Relaxed point defects in MgCd2O3 (Cmc21)

Each is one defect in a periodic cell, named by the atoms that it adds and removes. Nearby atoms may have rearranged, and its site needn't be the most stable one. Unless it was free, the lattice is the bulk crystal's, which may come from another functional.

Mg in place of one O atom (Cd24Mg13O35, charge +2), relaxed in r2SCAN:
72
Lattice="10.5575 0 0 0 0 10.8871 5.2788 -9.128 5.4435" pbc="T T T"
O 5.36 -2.163 2
O 1.692 -1.899 2.163
O 9.026 -1.995 2.348
Cd 12.305 -4.042 2.621
Mg 5.356 -3.989 2.691
Cd 3.631 -0.966 2.652
Cd 7.071 -1.034 2.714
Mg 10.656 -0.945 2.75
O 10.723 -6.974 4.562
O 8.97 -4.372 4.733
O 5.401 -3.771 4.654
O 10.599 -0.775 4.731
O 6.915 -7.216 4.805
O 12.241 -4.08 4.866
O 3.801 -0.919 4.909
O 14.283 -7.131 5.058
Cd 9.011 -2.298 5.052
O 7.18 -0.936 5.054
Cd 8.907 -8.066 5.255
Mg 10.66 -5.159 5.327
Cd 6.995 -5.104 5.405
Cd 3.658 -4.911 5.416
Cd 1.867 -1.938 5.369
Mg 5.437 -1.949 5.441
Mg 5.359 -8.149 5.515
Cd 12.336 -8.061 5.539
O 10.557 -5.15 7.288
O 5.331 -2.22 7.383
O 8.934 -1.704 7.391
O 5.401 -8.242 7.493
O 8.929 -7.98 7.472
O 6.964 -4.956 7.623
O 1.655 -1.908 7.601
O 3.712 -4.985 7.652
O 12.165 -7.968 7.812
Mg 10.469 -6.944 8.036
Cd 8.878 -3.919 8.025
Cd 14.194 -7.111 8.117
Cd 12.312 -4.066 8.068
Cd 3.613 -1.01 8.056
Mg 5.324 -4.011 8.177
Mg 10.62 -0.962 8.179
Cd 7.118 -7.062 8.298
Cd 6.921 -1.108 8.315
O 10.303 -6.751 9.983
O 5.358 -3.926 10.145
O 10.596 -0.811 10.134
O 12.247 -4.152 10.306
O 8.936 -4.03 10.278
O 3.764 -1.108 10.292
Cd 11.991 -7.873 10.444
O 14.208 -7.376 10.444
O 6.961 -1.075 10.483
Cd 7.084 -5.217 10.669
Mg 5.475 -8.055 10.761
Cd 8.57 -7.897 10.756
Cd 3.613 -5.1 10.837
Mg 10.559 -5.003 10.807
Cd 1.816 -1.989 10.803
Mg 5.333 -2.107 10.929
Cd 8.921 -1.961 10.97
Mg 13.894 -9.075 11.827
O 5.127 -8.314 12.71
O 10.67 -5.301 12.742
O 12.403 -8.13 12.858
O 6.882 -5.05 12.905
O 8.993 -7.99 12.969
O 3.719 -4.937 13.063
Cd 8.856 -4.249 13.386
Cd 6.994 -7.162 13.511
Mg 10.717 -7.126 13.474
Cd 14.149 -6.968 13.767

Mg in place of one O atom (Cd24Mg13O35, charge +4), relaxed in r2SCAN:
72
Lattice="10.5575 0 0 0 0 10.8871 5.2788 -9.128 5.4435" pbc="T T T"
O 5.35 -2.261 1.92
O 8.91 -2.059 2.228
O 1.645 -2.03 2.169
Cd 12.349 -4.171 2.6
Cd 3.585 -1.12 2.612
Mg 5.31 -4.052 2.659
Mg 10.583 -1.066 2.724
Cd 6.988 -1.028 2.673
O 10.7 -7.002 4.606
O 5.36 -3.913 4.612
O 8.894 -4.416 4.679
O 10.471 -0.982 4.652
O 12.235 -4.182 4.823
O 3.695 -1.172 4.852
O 6.967 -1.016 4.92
Cd 8.748 -2.321 5.038
O 6.98 -7.209 5.115
O 14.239 -7.152 5.138
Mg 10.607 -5.179 5.299
Cd 1.708 -2.018 5.327
Cd 9.015 -8.139 5.389
Mg 5.355 -2.093 5.386
Mg 5.304 -8.152 5.529
Cd 3.603 -4.967 5.496
Cd 6.98 -5.042 5.517
Cd 12.294 -8.14 5.586
O 9.079 -1.59 7.25
O 10.515 -5.208 7.258
O 5.363 -2.263 7.338
O 5.369 -8.35 7.481
O 9.034 -8.086 7.648
O 1.655 -1.879 7.564
O 3.678 -5.002 7.743
O 12.251 -7.967 7.824
Cd 7.125 -7.141 7.791
O 7.02 -4.954 7.823
Cd 12.24 -4.041 7.949
Cd 8.984 -3.798 7.918
Cd 7.044 -1.035 8.021
Mg 10.567 -6.967 8.119
Cd 3.637 -1.134 8.09
Cd 14.271 -7.151 8.213
Mg 5.304 -4.015 8.166
Mg 10.676 -0.896 8.212
O 10.496 -6.813 10.064
O 5.231 -3.909 10.137
O 10.575 -0.756 10.123
O 12.061 -4.026 10.185
O 9.081 -3.932 10.16
O 3.685 -1.119 10.316
O 6.91 -1.097 10.269
Cd 7.171 -4.63 10.525
Cd 12.273 -7.935 10.647
O 14.47 -7.157 10.558
Cd 3.345 -4.899 10.573
Cd 9.154 -8.267 10.845
Mg 10.545 -5.03 10.825
Cd 1.723 -1.938 10.835
Mg 5.295 -2.059 10.86
Cd 8.872 -1.846 10.902
Mg 14.938 -8.955 11.362
Mg 5.135 -6.382 11.979
O 6.717 -5.314 12.663
O 10.584 -5.29 12.763
O 5.273 -8.116 12.921
O 12.22 -8.032 12.871
O 3.801 -5.189 12.888
O 8.999 -8.077 13.01
Cd 8.758 -4.258 13.351
Mg 10.623 -7.094 13.538
Cd 7.195 -7.246 13.821
Cd 13.86 -7.163 13.929

Mg in place of one O atom (Cd24Mg13O35, charge +3, atomic moments summing to 0.5 μB), loosely relaxed in r2SCAN:
72
Lattice="10.5575 0 0 0 0 10.8871 5.2788 -9.128 5.4435" pbc="T T T"
O 5.374 -2.188 1.998
O 1.68 -1.914 2.146
O 9.021 -2.01 2.359
Cd 12.301 -4.052 2.614
Cd 3.625 -1.028 2.635
Mg 5.36 -4.007 2.697
Cd 7.067 -1.039 2.716
Mg 10.657 -0.962 2.748
O 10.719 -6.98 4.575
O 5.413 -3.783 4.658
O 10.625 -0.774 4.723
O 8.97 -4.358 4.762
O 6.921 -7.191 4.873
O 12.237 -4.097 4.85
O 3.794 -0.984 4.888
Cd 9.012 -2.276 5.036
O 14.272 -7.137 5.055
O 7.177 -0.923 5.053
Cd 8.918 -8.071 5.25
Mg 10.661 -5.162 5.329
Cd 7.002 -5.068 5.428
Cd 3.651 -4.916 5.397
Cd 1.853 -1.975 5.377
Mg 5.451 -1.963 5.439
Mg 5.34 -8.15 5.503
Cd 12.334 -8.068 5.546
O 10.56 -5.16 7.286
O 5.331 -2.21 7.379
O 8.929 -1.691 7.385
O 5.374 -8.257 7.492
O 8.958 -8.027 7.498
O 3.714 -4.987 7.629
O 1.649 -1.919 7.6
O 6.978 -4.93 7.695
O 12.162 -7.975 7.824
Cd 7.12 -7.066 8.028
Mg 10.476 -6.947 8.033
Cd 8.922 -3.884 7.995
Cd 14.177 -7.099 8.108
Cd 12.316 -4.077 8.067
Cd 3.601 -1.042 8.08
Mg 5.299 -3.997 8.169
Mg 10.62 -0.964 8.17
Cd 6.915 -1.105 8.327
O 10.291 -6.738 9.978
O 5.298 -3.891 10.132
O 10.6 -0.799 10.122
O 8.99 -3.981 10.246
O 12.248 -4.161 10.3
O 3.742 -1.099 10.307
Cd 12.013 -7.852 10.421
O 14.215 -7.365 10.437
O 6.956 -1.085 10.492
Cd 7.102 -4.945 10.688
Mg 5.445 -8.075 10.771
Cd 8.743 -8.009 10.814
Mg 10.566 -4.996 10.814
Cd 1.798 -2.001 10.793
Cd 3.594 -5.103 10.855
Mg 5.308 -2.082 10.935
Cd 8.934 -1.918 10.988
Mg 13.868 -9.076 11.842
O 5.13 -8.306 12.712
O 10.658 -5.314 12.744
O 12.385 -8.126 12.853
O 6.89 -5.078 12.89
O 8.969 -8 13.012
O 3.721 -4.943 13.071
Cd 8.866 -4.26 13.419
Mg 10.713 -7.129 13.492
Cd 6.972 -7.171 13.559
Cd 14.125 -6.97 13.768

Cd in place of one O atom (Cd25Mg12O35, charge +2), loosely relaxed in r2SCAN:
72
Lattice="10.5575 0 0 0 0 10.8871 5.2788 -9.128 5.4435" pbc="T T T"
O 5.355 -2.17 1.971
O 1.638 -1.874 2.235
O 8.984 -2.031 2.349
Cd 12.286 -4.03 2.645
Mg 5.351 -3.988 2.684
Cd 3.622 -1.007 2.658
Cd 7.045 -1.027 2.715
Mg 10.572 -0.944 2.802
O 10.747 -6.98 4.568
O 5.389 -3.778 4.647
O 8.957 -4.442 4.736
O 10.422 -0.768 4.797
O 6.927 -7.245 4.885
O 12.211 -4.061 4.884
O 3.745 -0.972 4.913
O 14.284 -7.11 5.026
O 7.132 -0.966 5.023
Cd 8.874 -2.379 5.068
Cd 8.947 -8.075 5.261
Mg 10.661 -5.175 5.348
Cd 6.96 -5.114 5.398
Cd 3.628 -4.904 5.404
Mg 5.399 -1.964 5.439
Cd 1.757 -1.909 5.375
Mg 5.319 -8.167 5.5
Cd 12.368 -8.084 5.52
O 10.564 -5.169 7.309
O 8.982 -1.721 7.35
O 5.343 -2.209 7.383
O 5.333 -8.272 7.473
O 8.96 -8.012 7.494
O 3.715 -4.971 7.64
O 6.97 -4.946 7.632
O 1.661 -1.901 7.605
O 12.172 -7.981 7.778
Cd 8.896 -3.92 8.025
Cd 7.097 -7.089 8.097
Cd 14.166 -7.09 8.14
Mg 10.496 -6.966 8.056
Cd 12.315 -4.055 8.068
Cd 3.621 -1.029 8.074
Mg 5.324 -3.998 8.171
Cd 6.995 -1.074 8.209
Mg 10.628 -0.976 8.208
O 10.325 -6.772 9.998
O 5.339 -3.909 10.135
O 10.568 -0.837 10.155
O 12.224 -4.117 10.305
O 8.939 -4.046 10.278
O 3.731 -1.114 10.313
O 14.191 -7.307 10.444
O 6.954 -1.08 10.405
Cd 11.999 -7.9 10.551
Cd 5.848 -7.763 10.643
Cd 7.075 -5.138 10.688
Cd 8.658 -7.951 10.787
Cd 3.585 -5.056 10.844
Mg 10.566 -5.012 10.806
Mg 5.33 -2.088 10.898
Cd 1.786 -1.971 10.865
Cd 8.882 -1.971 10.979
Mg 14.181 -9.057 11.667
O 10.682 -5.313 12.74
O 5.171 -8.3 12.811
O 12.442 -8.115 12.815
O 6.88 -5.069 12.931
O 9.02 -7.999 13.006
O 3.699 -4.906 13.069
Cd 8.865 -4.279 13.39
Mg 10.746 -7.131 13.487
Cd 7.022 -7.174 13.576
Cd 14.151 -6.961 13.726

Cd in place of one O atom (Cd25Mg12O35, charge +4), loosely relaxed in r2SCAN:
72
Lattice="10.5575 0 0 0 0 10.8871 5.2788 -9.128 5.4435" pbc="T T T"
O 5.319 -2.254 1.923
O 1.632 -2.012 2.173
O 8.923 -2.027 2.271
Cd 12.349 -4.143 2.636
Cd 3.572 -1.117 2.636
Mg 5.322 -4.043 2.67
Cd 6.966 -1.036 2.661
Mg 10.595 -1.028 2.749
O 10.666 -7.012 4.605
O 5.343 -3.91 4.625
O 8.909 -4.415 4.713
O 10.48 -0.966 4.677
O 12.223 -4.182 4.849
O 3.677 -1.159 4.873
O 6.948 -1.053 4.912
Cd 8.752 -2.315 5.002
O 6.967 -7.178 5.136
O 14.229 -7.181 5.076
Mg 10.612 -5.197 5.318
Cd 8.989 -8.127 5.43
Mg 5.328 -2.096 5.404
Cd 1.698 -2.024 5.358
Cd 12.292 -8.166 5.501
Mg 5.3 -8.144 5.522
Cd 3.595 -5.005 5.462
Cd 6.976 -5.009 5.527
O 9.078 -1.599 7.25
O 10.523 -5.225 7.271
O 5.345 -2.261 7.358
O 5.352 -8.33 7.477
O 1.674 -1.92 7.587
O 8.982 -8.075 7.687
O 12.198 -8 7.742
O 3.688 -5.042 7.703
Cd 7.084 -7.1 7.804
O 7.019 -4.916 7.845
Cd 12.27 -4.079 7.946
Cd 9.008 -3.797 7.891
Cd 7.048 -1.066 8.045
Mg 10.55 -6.986 8.112
Cd 3.631 -1.097 8.083
Cd 14.193 -7.185 8.167
Mg 5.269 -4.023 8.166
Mg 10.691 -0.954 8.23
O 10.476 -6.817 10.058
O 9.137 -3.884 10.148
O 10.602 -0.758 10.136
O 12.067 -4.029 10.172
O 5.195 -3.936 10.152
O 6.917 -1.169 10.287
O 3.681 -1.095 10.309
O 14.339 -7.274 10.481
Cd 7.201 -4.447 10.482
Cd 12.177 -8.003 10.696
Cd 3.295 -4.945 10.669
Cd 9.084 -8.24 10.824
Mg 10.556 -5.034 10.816
Cd 1.74 -1.952 10.842
Mg 5.26 -2.062 10.869
Cd 8.908 -1.812 10.95
Mg 14.884 -9.007 11.414
Cd 5.425 -6.382 11.639
O 6.86 -5.171 12.749
O 10.631 -5.301 12.751
O 5.318 -8.204 12.941
O 12.242 -8.059 12.914
O 3.784 -5.121 12.909
O 8.982 -8.044 12.989
Cd 8.854 -4.228 13.38
Mg 10.635 -7.103 13.538
Cd 13.969 -7.131 13.825
Cd 7.197 -7.214 13.857

Cd in place of one O atom (Cd25Mg12O35, charge +3, atomic moments summing to 0.7 μB), relaxed in r2SCAN:
72
Lattice="10.5575 0 0 0 0 10.8871 5.2788 -9.128 5.4435" pbc="T T T"
O 5.367 -2.189 1.969
O 1.626 -1.888 2.22
O 8.979 -2.04 2.357
Cd 12.281 -4.04 2.637
Cd 3.613 -1.051 2.631
Mg 5.354 -4.003 2.688
Cd 7.041 -1.029 2.717
Mg 10.573 -0.957 2.801
O 10.743 -6.991 4.575
O 5.401 -3.79 4.65
O 8.953 -4.432 4.75
O 10.447 -0.761 4.795
O 6.931 -7.225 4.934
O 12.205 -4.081 4.87
O 3.733 -1.026 4.888
O 14.276 -7.119 5.028
O 7.136 -0.95 5.024
Cd 8.873 -2.365 5.06
Cd 8.954 -8.075 5.267
Mg 10.658 -5.183 5.347
Cd 6.965 -5.087 5.425
Cd 3.622 -4.909 5.385
Mg 5.411 -1.976 5.434
Cd 1.746 -1.95 5.383
Mg 5.309 -8.166 5.5
Cd 12.365 -8.092 5.53
O 10.558 -5.174 7.306
O 8.986 -1.704 7.339
O 5.346 -2.2 7.378
O 5.321 -8.274 7.488
O 8.961 -8.038 7.523
O 3.713 -4.97 7.616
O 1.662 -1.91 7.605
O 6.977 -4.938 7.697
O 12.164 -7.983 7.793
Cd 7.093 -7.089 7.928
Cd 8.923 -3.892 8.008
Cd 14.149 -7.075 8.127
Mg 10.491 -6.965 8.056
Cd 12.314 -4.066 8.065
Cd 3.615 -1.062 8.104
Mg 5.302 -3.987 8.162
Cd 6.995 -1.067 8.21
Mg 10.636 -0.974 8.199
O 10.312 -6.766 9.999
O 5.282 -3.883 10.122
O 10.57 -0.822 10.143
O 12.217 -4.123 10.298
O 8.969 -4.011 10.257
O 3.712 -1.104 10.332
O 14.212 -7.291 10.432
O 6.952 -1.089 10.403
Cd 12.023 -7.879 10.528
Cd 5.833 -7.779 10.648
Cd 7.07 -4.93 10.702
Cd 8.8 -8.058 10.841
Mg 10.563 -5.008 10.811
Cd 3.56 -5.054 10.862
Mg 5.313 -2.066 10.902
Cd 1.769 -1.982 10.856
Cd 8.893 -1.938 10.989
Mg 14.167 -9.049 11.669
O 10.669 -5.325 12.741
O 5.192 -8.286 12.799
O 12.447 -8.112 12.797
O 6.884 -5.096 12.903
O 9.009 -8.013 13.034
O 3.7 -4.914 13.078
Cd 8.872 -4.283 13.409
Mg 10.753 -7.135 13.495
Cd 7.022 -7.179 13.617
Cd 14.146 -6.964 13.733

One O vacancy (Cd48Mg24O71, charge +2), relaxed in r2SCAN:
143
Lattice="0 -12.1706 5.4435 10.5575 6.0853 5.4435 -10.5575 6.0853 5.4435" pbc="T T T"
O -0.01 0.82 1.973
O -1.622 -1.96 2.187
O 1.6 -1.967 2.175
Cd 1.755 2.017 2.23
Cd -1.752 2.014 2.612
Mg -0.004 -0.998 2.707
O -0.015 -6.905 4.683
O 0 -0.848 4.662
O -5.297 2.232 4.652
O 5.32 2.255 4.651
O -1.626 -4.173 4.875
O 1.61 -4.156 4.89
O -3.668 -1.085 4.892
O 3.642 -1.149 4.869
O -1.629 1.981 4.858
O -6.902 4.974 4.918
O -3.678 5.008 4.891
O 3.715 5.03 4.86
O 6.905 4.994 4.903
Mg -0.027 -11.21 5.435
Cd -1.743 -8.069 5.368
Cd 1.723 -8.002 5.362
Mg -0.007 -5.108 5.438
Cd -3.583 -5.036 5.393
Cd 3.577 -5.014 5.365
Mg -5.28 -2.064 5.448
Cd -1.761 -2.064 5.354
Mg 5.29 -2.098 5.428
Cd 1.696 -2.038 5.409
Cd 3.941 0.864 5.443
Cd -6.99 1.048 5.395
Cd -3.613 1.06 5.362
Cd 7.089 1.065 5.365
Mg -5.276 4.019 5.431
Mg 5.298 4.042 5.448
Cd -8.852 4.067 5.378
Cd -1.759 4.108 5.414
Cd 8.848 4.096 5.389
Cd 1.75 4.528 5.448
Mg -0.369 0.768 5.557
O -0.007 -5.249 7.392
O -5.271 -2.215 7.398
O 5.266 -2.2 7.378
O 0.026 0.849 7.406
O -5.262 3.855 7.383
O 5.257 3.865 7.391
O 0.01 6.877 7.366
O -1.624 -8.023 7.608
O -3.661 -4.975 7.625
O 3.666 -4.96 7.607
O 6.892 -4.989 7.637
O -1.588 -1.908 7.58
O 1.616 -1.936 7.633
O -6.876 1.093 7.627
O -3.628 1.1 7.591
O 3.648 1.097 7.577
O 6.862 1.108 7.586
O -1.612 4.129 7.634
O 1.613 4.116 7.57
O -3.649 7.182 7.623
O 3.657 7.161 7.612
O 6.875 7.171 7.613
O 1.623 -8.015 7.681
O -6.898 -4.99 7.694
O -6.879 7.158 7.672
Cd -3.57 -7.121 8.097
Cd 3.605 -7.095 8.057
Mg -0.027 -7.048 8.144
Cd -1.72 -4.056 8.09
Cd 1.711 -4.091 8.106
Mg 5.285 -3.999 8.149
Cd -6.981 -1.046 8.116
Cd -3.552 -1.044 8.096
Cd 6.984 -1.032 8.098
Cd -8.84 1.97 8.095
Cd 8.833 1.974 8.084
Mg -5.253 2.054 8.146
Cd -7.004 4.982 8.061
Cd -3.565 5.042 8.107
Cd 6.99 5.031 8.093
Cd -1.691 8.081 8.082
Cd 1.709 8.066 8.109
Mg -5.255 8.164 8.139
Mg 5.267 8.152 8.147
Mg -5.27 -4.008 8.172
Cd 3.559 -1.067 8.156
Mg 0.015 -0.97 8.195
Cd -1.724 2.011 8.188
Cd 1.734 2.002 8.177
Mg 5.269 2.078 8.173
Cd 3.575 5.038 8.16
Mg -0.004 5.097 8.174
O -0.059 -6.879 10.101
O -5.263 -3.851 10.125
O 5.3 -3.831 10.098
O 0.012 -0.798 10.137
O -5.251 2.21 10.097
O 5.256 2.222 10.118
O 0.011 5.244 10.119
O 1.616 -4.154 10.344
O -1.625 -4.092 10.324
O -3.658 -1.081 10.327
O 6.879 -1.077 10.33
O -3.687 5.015 10.344
O -1.561 8.048 10.317
O 1.626 8.015 10.34
O 8.943 -4.13 10.359
O -6.878 -1.08 10.361
O 3.655 -1.077 10.372
O -1.597 1.958 10.398
O 1.627 1.957 10.377
O 3.651 4.981 10.373
O -8.921 -4.123 10.509
Cd -6.926 -5.07 10.798
Cd -3.543 -5.023 10.825
Cd 3.601 -4.96 10.83
Cd 6.992 -5.034 10.813
Cd -1.717 -1.958 10.839
Cd 1.708 -2 10.848
Cd -1.731 4.112 10.848
Mg -0.037 -5.057 10.869
Mg -5.261 -2.052 10.875
Mg 5.281 -2.044 10.886
Cd -3.554 1.044 10.853
Mg 0.019 0.988 10.937
Cd 3.568 1.056 10.905
Cd 1.708 4.094 10.907
Mg 0.022 7.047 10.88
O -5.265 -2.216 12.826
O 5.277 -2.218 12.834
O -0.003 6.894 12.83
O 0.024 0.837 12.89
O 1.611 -1.962 13.077
O -1.604 -1.945 13.069
O -1.627 4.144 13.078
O 1.614 4.124 13.139
Cd 3.559 -1.067 13.56
Cd -3.547 -1.047 13.554
Mg 0.007 -0.978 13.616
Cd -1.72 2 13.558
Mg -0.012 5.107 13.617
Cd 1.721 1.992 13.653
O 0.007 -0.824 15.568

One Cd vacancy (Cd47Mg24O72, charge -2), relaxed in r2SCAN:
143
Lattice="0 -12.1706 5.4435 10.5575 6.0853 5.4435 -10.5575 6.0853 5.4435" pbc="T T T"
O -0.146 0.696 1.841
O -1.61 -2.004 2.212
O 1.594 -2.002 2.174
Mg 0.004 -0.976 2.716
Cd -1.557 2.018 2.659
O 0.043 -6.934 4.646
O -0.004 -0.837 4.678
O -5.296 2.25 4.659
O 5.354 2.255 4.672
O -1.61 -4.167 4.896
O 1.622 -4.159 4.91
O -3.659 -1.077 4.903
O 3.659 -1.117 4.915
O -1.607 1.974 4.91
O -6.911 5.041 4.886
O -3.69 5.002 4.911
O 3.709 4.996 4.914
O 6.937 5.032 4.919
Cd 3.574 1.076 5.221
Cd 1.715 4.083 5.236
Cd -3.56 1.081 5.346
Mg 0.02 -11.188 5.415
Cd -1.691 -8.073 5.374
Mg 0.007 -5.141 5.432
Cd 3.561 -5.095 5.402
Cd -3.574 -5.045 5.376
Mg -5.278 -2.063 5.403
Mg 5.274 -2.083 5.42
Cd -1.72 -2.017 5.365
Cd 1.71 -2.006 5.382
Cd -6.989 1.035 5.364
Cd 7.033 1.043 5.375
O 1.632 1.952 5.405
Mg -5.317 4.046 5.441
Mg 5.327 4.042 5.446
Cd -8.842 4.113 5.379
Cd -1.73 4.111 5.39
Cd 8.894 4.139 5.422
Mg -0.014 0.963 5.455
Cd 1.696 -8.173 5.55
O -0.042 -5.228 7.385
O -5.297 -2.229 7.359
O 5.292 -2.243 7.372
O -0.112 0.761 7.417
O -5.308 3.846 7.387
O 5.34 3.886 7.395
O 0.02 6.951 7.382
O -1.633 -7.999 7.614
O -3.701 -5.003 7.611
O 3.703 -5.009 7.633
O 6.916 -4.984 7.592
O -1.649 -1.979 7.607
O 1.601 -1.982 7.622
O -6.893 1.053 7.602
O -3.691 1.102 7.591
O 3.737 1.077 7.562
O 6.922 1.069 7.609
O -1.64 4.171 7.628
O 1.614 4.211 7.572
O -3.577 7.206 7.628
O 3.699 7.194 7.596
O 1.616 -7.862 7.675
O -6.696 7.095 7.671
O 6.936 7.24 7.656
Cd 1.721 1.995 7.826
Cd 3.558 -1.04 8.022
Cd 3.572 5.029 8.033
Cd 3.585 -7.202 8.107
Cd -3.582 -7.143 8.115
Cd -1.761 -4.105 8.111
Cd 1.734 -4.143 8.077
Mg -5.316 -4.028 8.135
Cd -7.036 -1.093 8.102
Cd 6.998 -1.072 8.09
Cd -3.586 -1.039 8.056
Mg -0.028 -1.022 8.147
Cd -8.826 1.958 8.115
Cd -1.744 2.02 8.08
Cd 8.866 1.951 8.103
Mg -5.303 2.054 8.146
Mg 5.313 2.067 8.116
Cd -7.051 5.05 8.107
Cd -3.618 5.058 8.08
Mg -0.001 5.139 8.115
Cd 7.046 5.09 8.1
Cd -1.666 8.125 8.126
Cd 1.758 8.092 8.088
Mg 5.295 8.177 8.149
Mg -0.02 -7.025 8.167
Mg 5.305 -4.029 8.158
Mg -5.205 8.165 8.163
O -0.037 -6.874 10.121
O -5.331 -3.88 10.089
O 5.317 -3.865 10.112
O -0.011 -0.858 10.097
O 1.598 1.937 10.139
O -5.302 2.198 10.101
O 5.302 2.229 10.072
O -0.007 5.289 10.071
O -8.948 -4.141 10.226
O -1.642 -4.138 10.346
O 1.622 -4.144 10.321
O 8.976 -4.109 10.258
O -6.926 -1.14 10.327
O -3.689 -1.096 10.296
O 3.68 -1.103 10.273
O 6.905 -1.102 10.329
O -1.63 1.953 10.325
O -3.674 4.986 10.325
O 3.678 4.993 10.287
O 1.629 8.047 10.326
O -1.583 8.069 10.364
Cd 3.534 1.061 10.682
Cd 1.72 4.059 10.686
Cd -3.613 -5.018 10.837
Cd 3.583 -5.033 10.798
Cd -1.747 -1.991 10.807
Cd 1.74 -1.993 10.778
Cd -3.571 1.041 10.804
Mg 0.013 0.978 10.77
Cd -1.708 4.105 10.785
Mg -0.007 -5.082 10.875
Cd 7.06 -4.989 10.869
Mg -5.291 -2.08 10.855
Mg 5.281 -2.059 10.86
Mg 0.023 7.069 10.87
Cd -7.08 -4.979 11.004
O 0.031 0.824 12.729
O -5.213 -2.213 12.81
O 5.256 -2.2 12.815
O 0.024 6.879 12.818
O 3.665 1.103 12.925
O 1.605 4.123 12.929
O -1.602 -1.918 13.034
O 1.635 -1.944 13.015
O -1.604 4.143 13.024
Mg 0.026 -0.958 13.535
Cd 3.556 -0.996 13.548
Cd -1.673 1.989 13.481
Cd 1.737 1.998 13.475
Cd -3.538 -1.025 13.571
Mg 0.027 5.078 13.579
O 0.024 -0.815 15.479

One interstitial O atom (Cd48Mg24O73, charge -2), relaxed in r2SCAN:
145
Lattice="0 -12.1706 5.4435 10.5575 6.0853 5.4435 -10.5575 6.0853 5.4435" pbc="T T T"
O 0.022 0.839 1.918
O 1.623 -1.923 2.174
O -1.645 -1.888 2.253
Mg 0.012 -0.948 2.714
Cd -1.687 2.005 2.652
Cd 1.701 2.039 2.668
O 0.01 -6.921 4.591
O 0.034 -0.801 4.664
O 5.25 2.208 4.667
O -5.162 2.267 4.749
O -1.601 -4.149 4.819
O 1.624 -4.137 4.8
O 3.718 4.953 4.772
O -3.645 -1.102 4.914
O 3.67 -1.091 4.893
O -1.58 1.941 4.889
O 1.609 2.007 4.918
O -6.862 4.988 4.935
O -3.637 5.02 4.904
O 6.868 5.002 4.933
Cd -6.96 1.07 5.243
Cd -1.712 -8.079 5.307
Cd 1.746 -8.09 5.269
Mg 0.018 -5.113 5.341
Cd 3.558 -5.064 5.287
Cd -1.687 -2.015 5.335
Mg 0.005 -11.171 5.402
Cd -3.521 -5.062 5.354
Mg -5.264 -2.072 5.443
Mg 5.275 -2.088 5.427
Cd 1.726 -2.02 5.366
Cd -3.503 1.028 5.434
Cd 3.53 1.047 5.408
Cd 6.931 1.02 5.418
Mg 5.257 4.009 5.441
Cd -8.823 4.097 5.373
Cd -1.688 4.093 5.372
Cd 1.717 4.121 5.438
Mg 0.022 0.983 5.459
Mg -5.23 4.059 5.485
Cd 8.821 4.186 5.462
O 1.667 5.869 6.696
O 0.02 -5.278 7.284
O 5.271 -2.264 7.384
O -5.24 -2.246 7.399
O -0.018 0.741 7.398
O -5.22 3.903 7.435
O 5.195 3.873 7.401
O -1.619 -8.046 7.53
O 1.599 -8.036 7.497
O 3.633 -4.987 7.506
O -6.841 1.119 7.54
O -3.62 -4.987 7.587
O 6.838 -4.975 7.618
O -1.621 -2.018 7.573
O 1.598 -1.976 7.598
O 3.703 0.996 7.628
O -1.518 4.163 7.6
O -0.321 7.091 7.569
O -6.947 7.19 7.587
O 6.93 7.19 7.633
O -6.842 -5.043 7.714
O -3.591 1.1 7.671
O 6.861 1.098 7.652
O -3.765 7.167 7.651
Cd -7.011 -1.045 7.934
O 3.76 7.272 7.878
Cd -8.797 1.996 8.004
Cd 8.833 2.015 8.02
Cd -3.52 -7.111 8.117
Mg -0.008 -7.068 8.069
Cd 3.522 -7.113 8.054
Cd -1.651 -4.149 8.149
Cd 1.702 -4.133 8.128
Cd -3.527 -1.065 8.106
Cd 3.554 -1.138 8.136
Cd 6.971 -1.06 8.078
Cd -1.631 2.043 8.133
Mg -5.236 2.072 8.126
Cd -3.456 5.044 8.124
Cd 3.387 5.047 8.09
Cd 6.905 5.046 8.12
Cd -6.971 5.05 8.093
Mg 0.165 5.195 8.099
Cd 1.651 7.967 8.076
Mg 5.206 -4.053 8.182
Mg -5.227 -4.038 8.178
Mg -0.036 -1.053 8.163
Mg 5.242 2.073 8.177
Mg -5.354 8.165 8.15
Mg 5.379 8.21 8.24
Cd 1.738 1.692 8.308
O 1.568 3.789 8.338
Cd -1.937 8.205 8.298
O -0.066 -6.924 9.988
O -5.217 -3.888 10.128
O 5.151 -3.933 10.148
O -0.06 -0.868 10.113
O -5.268 2.212 10.081
O 5.3 2.209 10.128
O -0.047 5.345 10.112
O -8.945 -4.148 10.242
O -6.865 -1.114 10.208
O 8.906 -4.161 10.34
O 1.592 -4.076 10.31
O -3.628 -1.112 10.345
O 6.861 -1.132 10.315
O -1.514 -4.202 10.355
O 3.665 -1.133 10.365
O -1.603 1.942 10.375
O -3.661 4.971 10.364
O 3.691 4.995 10.405
O 1.607 8.056 10.359
O -1.693 8.107 10.539
O 1.653 1.748 10.595
Cd 1.685 4.013 10.649
Cd -6.992 -5.017 10.773
Cd 6.926 -5.012 10.84
Mg -5.269 -2.068 10.833
Cd -3.564 1.037 10.817
Cd -1.666 4.106 10.802
Cd -3.474 -5.021 10.88
Cd -1.713 -2.091 10.889
Mg 5.261 -2.123 10.896
Cd 1.689 -1.987 10.861
Mg -0.048 0.894 10.949
Cd 3.666 0.989 10.917
Mg -0.027 7.111 10.868
Cd 3.429 -5.153 11.044
Mg 0.147 -5.245 11.058
O -5.31 -2.224 12.787
O 0.007 6.923 12.825
O 5.327 -2.196 12.851
O -0.062 0.781 12.896
O 1.6 4.119 12.95
O 1.589 -1.982 13.104
O -1.692 -1.874 13.112
O -1.632 4.131 13.059
Cd 1.721 1.972 13.411
Cd -1.761 1.987 13.542
Mg 0.01 5.101 13.521
Cd 3.553 -1.124 13.579
Cd -3.656 -1.018 13.579
Mg -0.024 -1.01 13.646
O 0.001 -0.823 15.591
